Relaxed crystal structures

SrSn2Se5 (P63/mcm), relaxed in r2SCAN:
{"group": "P6_3/mcm", "cell": {"a": 7.056, "c": 10.749}, "sites": [["Sr", "2b", 0, 0, 0], ["Sn", "4c", "1/3", "2/3", 0.25], ["Se", "4d", "1/3", "2/3", 0], ["Se", "6g", 0.2598, 0, 0.25]]}

SrSn2Se5 (Pccn), relaxed in r2SCAN:
{"group": "Pccn", "cell": {"a": 6.999, "b": 11.095, "c": 11.629}, "sites": [["Sr", "4d", 0.25, 0.75, 0.3069], ["Sn", "8e", 0.2537, 0.0592, 0.0285], ["Se", "8e", 0.076, 0.8587, 0.0642], ["Se", "8e", 0.4421, 0.0227, 0.8427], ["Se", "4c", 0.25, 0.25, 0.1632]]}

SrSn2Se5 (P21/m), relaxed in r2SCAN:
{"group": "P2_1/m", "cell": {"a": 13.358, "b": 3.974, "c": 25.947, "beta": 88.09}, "sites": [["Sr", "2e", 0.0802, 0.25, 0.0602], ["Sr", "2e", 0.412, 0.25, 0.0601], ["Sr", "2e", 0.7457, 0.25, 0.0671], ["Se", "2e", 0.2466, 0.75, 0.0535], ["Se", "2e", 0.5781, 0.75, 0.061], ["Se", "2e", 0.9138, 0.75, 0.0607], ["Sn", "2e", 0.1422, 0.25, 0.2573], ["Sn", "2e", 0.3903, 0.75, 0.2554], ["Sn", "2e", 0.6418, 0.25, 0.2492], ["Sn", "2e", 0.8941, 0.75, 0.2482], ["Se", "2e", 0.9868, 0.25, 0.1907], ["Se", "2e", 0.228, 0.75, 0.1967], ["Se", "2e", 0.4727, 0.25, 0.1928], ["Se", "2e", 0.731, 0.75, 0.1876], ["Se", "2e", 0.3069, 0.25, 0.3164], ["Se", "2e", 0.5591, 0.75, 0.3101], ["Se", "2e", 0.8061, 0.25, 0.3072], ["Se", "2e", 0.0491, 0.75, 0.3141], ["Sn", "2e", 0.1249, 0.25, 0.4999], ["Sn", "2e", 0.375, 0.75, 0.4998], ["Se", "2e", 0.9617, 0.25, 0.4402], ["Se", "2e", 0.2119, 0.75, 0.44], ["Se", "2e", 0.4627, 0.25, 0.4401], ["Se", "2e", 0.7121, 0.75, 0.4404]]}

SrSn2Se5 (C2/c), relaxed in r2SCAN:
{"group": "C2/c", "cell": {"a": 6.917, "b": 12.699, "c": 10.585, "beta": 94.94}, "sites": [["Sr", "4e", 0, 0.4758, 0.25], ["Sn", "8f", -0.0019, 0.7855, 0.0554], ["Se", "8f", 0.7877, 0.8291, 0.8517], ["Se", "8f", 0.1797, 0.6117, 0.0165], ["Se", "4e", 0, 0.9151, 0.25]]}

SrSn2Se5 (Cmcm), relaxed in r2SCAN:
{"group": "Cmcm", "cell": {"a": 3.916, "b": 13.402, "c": 16.399}, "sites": [["Sr", "4c", 0, 0.5325, 0.25], ["Sn", "8f", 0, 0.2948, 0.1005], ["Se", "4c", 0, 0.2117, 0.25], ["Se", "8f", 0, 0.6596, 0.0643], ["Se", "8f", 0, 0.9321, 0.1194]]}

SrSn2Se5 (P-1), relaxed in r2SCAN:
{"group": "P-1", "cell": {"a": 10.606, "b": 6.876, "c": 8.171, "alpha": 63.39, "beta": 65.78, "gamma": 70.3}, "sites": [["Sr", "2i", 0.8838, 0.8249, 0.443], ["Sn", "2i", 0.4023, 0.7902, 0.0011], ["Sn", "2i", 0.7975, 0.6003, 0.0135], ["Se", "2i", 0.9542, 0.2864, 0.2441], ["Se", "2i", 0.3485, 0.044, 0.2143], ["Se", "2i", 0.7051, 0.8373, 0.2341], ["Se", "2i", 0.1659, 0.6254, 0.2101], ["Se", "2i", 0.5509, 0.4364, 0.2233]]}

SrSn2Se5 (Pna21), relaxed in r2SCAN:
{"group": "Pna2_1", "cell": {"a": 11.635, "b": 7.001, "c": 11.093}, "sites": [["Sr", "4a", 0.5572, 0.261, 0.755], ["Sn", "4a", 0.7767, 0.2613, 0.0674], ["Sn", "4a", 0.7803, 0.2539, 0.449], ["Se", "4a", 0.8119, 0.0838, 0.8664], ["Se", "4a", 0.817, 0.4321, 0.6491], ["Se", "4a", 0.5907, 0.4496, 0.031], ["Se", "4a", 0.5949, 0.0657, 0.4857], ["Se", "4a", 0.9131, 0.255, 0.2569]]}

SrSn2Se5 (C2/c), relaxed in r2SCAN:
{"group": "C2/c", "cell": {"a": 6.315, "b": 110.586, "c": 6.551, "beta": 89.32}, "sites": [["Sn", "4e", 0, 0.0087, 0.25], ["Sn", "4e", 0, 0.0262, 0.75], ["Sn", "4e", 0, 0.0437, 0.25], ["Sn", "4e", 0, 0.0612, 0.75], ["Sn", "4e", 0, 0.0787, 0.25], ["Sn", "4e", 0, 0.0961, 0.75], ["Sn", "4e", 0, 0.1138, 0.25], ["Sn", "4e", 0, 0.1308, 0.75], ["Sn", "4e", 0, 0.1493, 0.25], ["Sn", "4e", 0, 0.1641, 0.75], ["Se", "8f", 0.2495, 0.0087, 0.5814], ["Se", "8f", 0.2495, 0.0262, 0.0814], ["Se", "8f", 0.2495, 0.0437, 0.5814], ["Se", "8f", 0.2494, 0.0612, 0.0815], ["Se", "8f", 0.2497, 0.0787, 0.5815], ["Se", "8f", 0.2491, 0.0962, 0.0815], ["Se", "8f", 0.2508, 0.1136, 0.5809], ["Se", "8f", 0.247, 0.1313, 0.0791], ["Se", "8f", 0.2554, 0.1484, 0.5706], ["Se", "8f", 0.2436, 0.1662, 0.0539], ["Se", "8f", 0.2463, 0.1932, 0.5155], ["Sr", "8f", 0.2516, 0.1943, 0.007], ["Sr", "8f", 0.2488, 0.2217, 0.5036], ["Se", "8f", 0.2512, 0.222, 0.0042], ["Sr", "4c", 0.25, 0.25, 0], ["Se", "4d", 0.25, 0.25, 0.5]]}

SrSn2Se5 (C2/c), no spin, relaxed in r2SCAN:
{"group": "C2/c", "cell": {"a": 6.344, "b": 109.561, "c": 6.56, "beta": 88.74}, "sites": [["Sn", "4e", 0, 0.0088, 0.25], ["Sn", "4e", 0, 0.0265, 0.75], ["Sn", "4e", 0, 0.0441, 0.25], ["Sn", "4e", 0, 0.0617, 0.75], ["Sn", "4e", 0, 0.0794, 0.25], ["Sn", "4e", 0, 0.097, 0.75], ["Sn", "4e", 0, 0.1146, 0.25], ["Sn", "4e", 0, 0.1321, 0.75], ["Sn", "4e", 0, 0.1502, 0.25], ["Sn", "4e", 0, 0.166, 0.75], ["Se", "8f", 0.2484, 0.0088, 0.5793], ["Se", "8f", 0.2484, 0.0265, 0.0793], ["Se", "8f", 0.2484, 0.0441, 0.5793], ["Se", "8f", 0.2484, 0.0617, 0.0793], ["Se", "8f", 0.2485, 0.0794, 0.5793], ["Se", "8f", 0.2482, 0.097, 0.0793], ["Se", "8f", 0.2494, 0.1147, 0.5792], ["Se", "8f", 0.2463, 0.1323, 0.0778], ["Se", "8f", 0.2572, 0.1498, 0.5722], ["Se", "8f", 0.2321, 0.168, 0.0659], ["Se", "4e", 0, 0.1921, 0.75], ["Sr", "4e", 0, 0.2216, 0.75], ["Se", "4e", 0, 0.2496, 0.75], ["Sr", "4e", 0, 0.2781, 0.75], ["Se", "4e", 0, 0.3053, 0.75], ["Sr", "4e", 0, 0.1922, 0.25], ["Se", "4e", 0, 0.2215, 0.25], ["Sr", "4e", 0, 0.2499, 0.25], ["Se", "4e", 0, 0.2786, 0.25], ["Sr", "4e", 0, 0.3067, 0.25]]}

SrSn2Se5 (P21/m), relaxed in r2SCAN:
{"group": "P2_1/m", "cell": {"a": 6.388, "b": 3.976, "c": 89.073, "beta": 91.46}, "sites": [["Sn", "2e", 0.0061, 0.25, 0.0185], ["Sn", "2e", 0.0183, 0.75, 0.0556], ["Sn", "2e", 0.0303, 0.25, 0.0926], ["Sn", "2e", 0.0422, 0.75, 0.1297], ["Sn", "2e", 0.0536, 0.25, 0.1667], ["Sn", "2e", 0.0641, 0.75, 0.2038], ["Sn", "2e", 0.0727, 0.25, 0.2408], ["Sn", "2e", 0.0776, 0.75, 0.2779], ["Sn", "2e", 0.0712, 0.25, 0.3149], ["Sn", "2e", 0.0665, 0.75, 0.3524], ["Se", "2e", 0.2579, 0.25, 0.0433], ["Se", "2e", 0.27, 0.75, 0.0803], ["Se", "2e", 0.282, 0.25, 0.1174], ["Se", "2e", 0.2936, 0.75, 0.1544], ["Se", "2e", 0.3045, 0.25, 0.1915], ["Se", "2e", 0.314, 0.75, 0.2287], ["Se", "2e", 0.3204, 0.25, 0.2659], ["Se", "2e", 0.3209, 0.75, 0.3033], ["Se", "2e", 0.3097, 0.25, 0.3411], ["Se", "2e", 0.2224, 0.75, 0.3817], ["Se", "2e", 0.7543, 0.25, 0.9938], ["Se", "2e", 0.7664, 0.75, 0.0308], ["Se", "2e", 0.7786, 0.25, 0.0679], ["Se", "2e", 0.7906, 0.75, 0.1049], ["Se", "2e", 0.8023, 0.25, 0.1419], ["Se", "2e", 0.8135, 0.75, 0.179], ["Se", "2e", 0.8235, 0.25, 0.2159], ["Se", "2e", 0.8314, 0.75, 0.2529], ["Se", "2e", 0.8332, 0.25, 0.2895], ["Se", "2e", 0.8331, 0.75, 0.3264], ["Se", "2e", 0.7893, 0.25, 0.3591], ["Sr", "2e", 0.7086, 0.75, 0.3838], ["Sr", "2e", 0.2159, 0.25, 0.408], ["Sr", "2e", 0.7268, 0.75, 0.4351], ["Sr", "2e", 0.236, 0.25, 0.4606], ["Sr", "2e", 0.7454, 0.75, 0.4871], ["Se", "2e", 0.718, 0.25, 0.4094], ["Se", "2e", 0.2268, 0.75, 0.4344], ["Se", "2e", 0.7362, 0.25, 0.4611], ["Se", "2e", 0.2453, 0.75, 0.4868]]}

SrSn2Se5 (C2/m), relaxed in r2SCAN:
{"group": "C2/m", "cell": {"a": 126.041, "b": 3.962, "c": 9.292, "beta": 91.85}, "sites": [["Sn", "4i", 0.7409, 0, 0.3686], ["Sn", "4i", 0.2226, 0, 0.1058], ["Sn", "4i", 0.7043, 0, 0.8431], ["Sn", "4i", 0.1861, 0, 0.5804], ["Sn", "4i", 0.6678, 0, 0.3178], ["Sn", "4i", 0.1495, 0, 0.0551], ["Sn", "4i", 0.6313, 0, 0.7915], ["Sn", "4i", 0.1132, 0, 0.5283], ["Sn", "4i", 0.595, 0, 0.2669], ["Sn", "4i", 0.074, 0, 0.0175], ["Se", "4i", 0.7198, 0, 0.3065], ["Se", "4i", 0.2016, 0, 0.0438], ["Se", "4i", 0.6833, 0, 0.7811], ["Se", "4i", 0.165, 0, 0.5186], ["Se", "4i", 0.6467, 0, 0.2557], ["Se", "4i", 0.1285, 0, -0.0081], ["Se", "4i", 0.6103, 0, 0.7284], ["Se", "4i", 0.0922, 0, 0.4689], ["Se", "4i", 0.5735, 0, 0.2268], ["Se", "4i", 0.7619, 0, 0.4307], ["Se", "4i", 0.2437, 0, 0.1679], ["Se", "4i", 0.7254, 0, 0.9051], ["Se", "4i", 0.2071, 0, 0.6424], ["Se", "4i", 0.6888, 0, 0.3797], ["Se", "4i", 0.1706, 0, 0.1172], ["Se", "4i", 0.6524, 0, 0.8545], ["Se", "4i", 0.1342, 0, 0.5906], ["Se", "4i", 0.616, 0, 0.3259], ["Se", "4i", 0.0958, 0, 0.0658], ["Se", "4i", 0.5752, 0, 0.8269], ["Se", "4i", 0.0512, 0, 0.0223], ["Se", "4i", 0.0492, 0, 0.5215], ["Se", "4i", 0.5249, 0, 0.2583], ["Se", "4i", 0.5251, 0, 0.7634], ["Se", "2a", 0, 0, 0], ["Se", "2c", 0, 0, 0.5], ["Sr", "4i", 0.5506, 0, 0.7627], ["Sr", "4i", 0.5495, 0, 0.2823], ["Sr", "4i", 0.025, 0, 0.0098], ["Sr", "4i", 0.0249, 0, 0.5122], ["Sr", "4i", 0.4999, 0, 0.2495]]}

SrSn2Se5 (P-1), relaxed in r2SCAN:
{"group": "P-1", "cell": {"a": 6.346, "b": 54.872, "c": 6.561, "alpha": 90.4, "beta": 88.75, "gamma": 86.12}, "sites": [["Sn", "2i", 0.989, 0.0176, 0.2513], ["Sn", "2i", 0.967, 0.0529, 0.7538], ["Sn", "2i", 0.9452, 0.0882, 0.2563], ["Sn", "2i", 0.9236, 0.1235, 0.7589], ["Sn", "2i", 0.9023, 0.1588, 0.2613], ["Sn", "2i", 0.8816, 0.1941, 0.764], ["Sn", "2i", 0.8616, 0.2294, 0.2661], ["Sn", "2i", 0.8422, 0.2644, 0.7697], ["Sn", "2i", 0.8193, 0.3005, 0.2705], ["Sn", "2i", 0.8166, 0.3323, 0.7699], ["Se", "2i", 0.2372, 0.0177, 0.5806], ["Se", "2i", 0.2153, 0.053, 0.0831], ["Se", "2i", 0.1935, 0.0883, 0.5856], ["Se", "2i", 0.1719, 0.1235, 0.0881], ["Se", "2i", 0.1507, 0.1589, 0.5906], ["Se", "2i", 0.1298, 0.194, 0.0932], ["Se", "2i", 0.1105, 0.2294, 0.5954], ["Se", "2i", 0.0878, 0.2644, 0.0973], ["Se", "2i", 0.0822, 0.2995, 0.5897], ["Se", "2i", 1.0402, 0.3348, 0.0925], ["Se", "2i", 0.7407, 0.0176, 0.922], ["Se", "2i", 0.7188, 0.0528, 0.4245], ["Se", "2i", 0.6969, 0.0882, 0.927], ["Se", "2i", 0.6753, 0.1235, 0.4295], ["Se", "2i", 0.654, 0.1588, 0.9319], ["Se", "2i", 0.6335, 0.1941, 0.4345], ["Se", "2i", 0.6119, 0.2295, 0.937], ["Se", "2i", 0.5951, 0.2649, 0.4418], ["Se", "2i", 0.5684, 0.3002, 0.9458], ["Se", "2i", 0.5736, 0.3374, 0.4615], ["Se", "2i", 0.8235, 0.3842, 0.7503], ["Se", "2i", 0.751, 0.4992, 0.7517], ["Se", "2i", 0.6897, 0.6107, 0.7699], ["Se", "2i", 0.7815, 0.443, 0.2491], ["Se", "2i", 0.716, 0.5572, 0.2574], ["Sr", "2i", 0.7836, 0.4432, 0.7491], ["Sr", "2i", 0.7189, 0.5563, 0.7561], ["Sr", "2i", 0.8086, 0.3847, 0.2511], ["Sr", "2i", 0.7495, 0.4998, 0.2515], ["Sr", "2i", 0.6819, 0.6135, 0.2643]]}

SrSn2Se5 (C2/c), no spin, relaxed in r2SCAN:
{"group": "C2/c", "cell": {"a": 6.354, "b": 66.154, "c": 6.558, "beta": 87.72}, "sites": [["Sn", "4e", 0, 0.0146, 0.25], ["Sn", "4e", 0, 0.0438, 0.75], ["Sn", "4e", 0, 0.073, 0.25], ["Sn", "4e", 0, 0.102, 0.75], ["Sn", "4e", 0, 0.1319, 0.25], ["Sn", "4e", 0, 0.1582, 0.75], ["Se", "8f", 0.2482, 0.0146, 0.5756], ["Se", "8f", 0.2479, 0.0438, 0.0756], ["Se", "8f", 0.2491, 0.0731, 0.5755], ["Se", "8f", 0.246, 0.1022, 0.074], ["Se", "8f", 0.2565, 0.1314, 0.5682], ["Se", "8f", 0.2329, 0.1613, 0.0627], ["Se", "4e", 0, 0.2009, 0.75], ["Sr", "4e", 0, 0.2496, 0.75], ["Se", "4e", 0, 0.2942, 0.75], ["Sr", "4e", 0, 0.2013, 0.25], ["Se", "4e", 0, 0.2502, 0.25], ["Sr", "4e", 0, 0.2967, 0.25]]}

SrSn2Se5 (Pccn), relaxed in r2SCAN+rVV10:
{"group": "Pccn", "cell": {"a": 6.963, "b": 11.02, "c": 11.462}, "sites": [["Sr", "4d", 0.25, 0.75, 0.3064], ["Sn", "8e", 0.254, 0.0596, 0.0295], ["Se", "8e", 0.0758, 0.8568, 0.0631], ["Se", "8e", 0.4424, 0.0238, 0.8405], ["Se", "4c", 0.25, 0.25, 0.1674]]}

SrSn2Se5 (Pna21), relaxed in r2SCAN:
{"group": "Pna2_1", "cell": {"a": 11.516, "b": 10.262, "c": 7.83}, "sites": [["Sr", "4a", 0.1457, 0.1197, 0], ["Sn", "4a", 0.0096, 0.5088, 0.2326], ["Sn", "4a", 0.2337, 0.9814, 0.4555], ["Se", "4a", 0.0445, 0.0716, 0.37], ["Se", "4a", 0.0738, 0.6634, 0.4955], ["Se", "4a", 0.0979, 0.6517, 0.9686], ["Se", "4a", 0.1881, 0.3446, 0.7071], ["Se", "4a", 0.2219, 0.3834, 0.2463]]}

SrSn2Se5 (Pna21), relaxed in r2SCAN+rVV10:
{"group": "Pna2_1", "cell": {"a": 11.463, "b": 10.074, "c": 7.774}, "sites": [["Sr", "4a", 0.1491, 0.116, 0], ["Sn", "4a", 0.0093, 0.5081, 0.233], ["Sn", "4a", 0.2318, 0.98, 0.4565], ["Se", "4a", 0.0429, 0.074, 0.3691], ["Se", "4a", 0.0723, 0.6679, 0.4946], ["Se", "4a", 0.0991, 0.6534, 0.97], ["Se", "4a", 0.1894, 0.3434, 0.7037], ["Se", "4a", 0.2222, 0.3804, 0.2489]]}
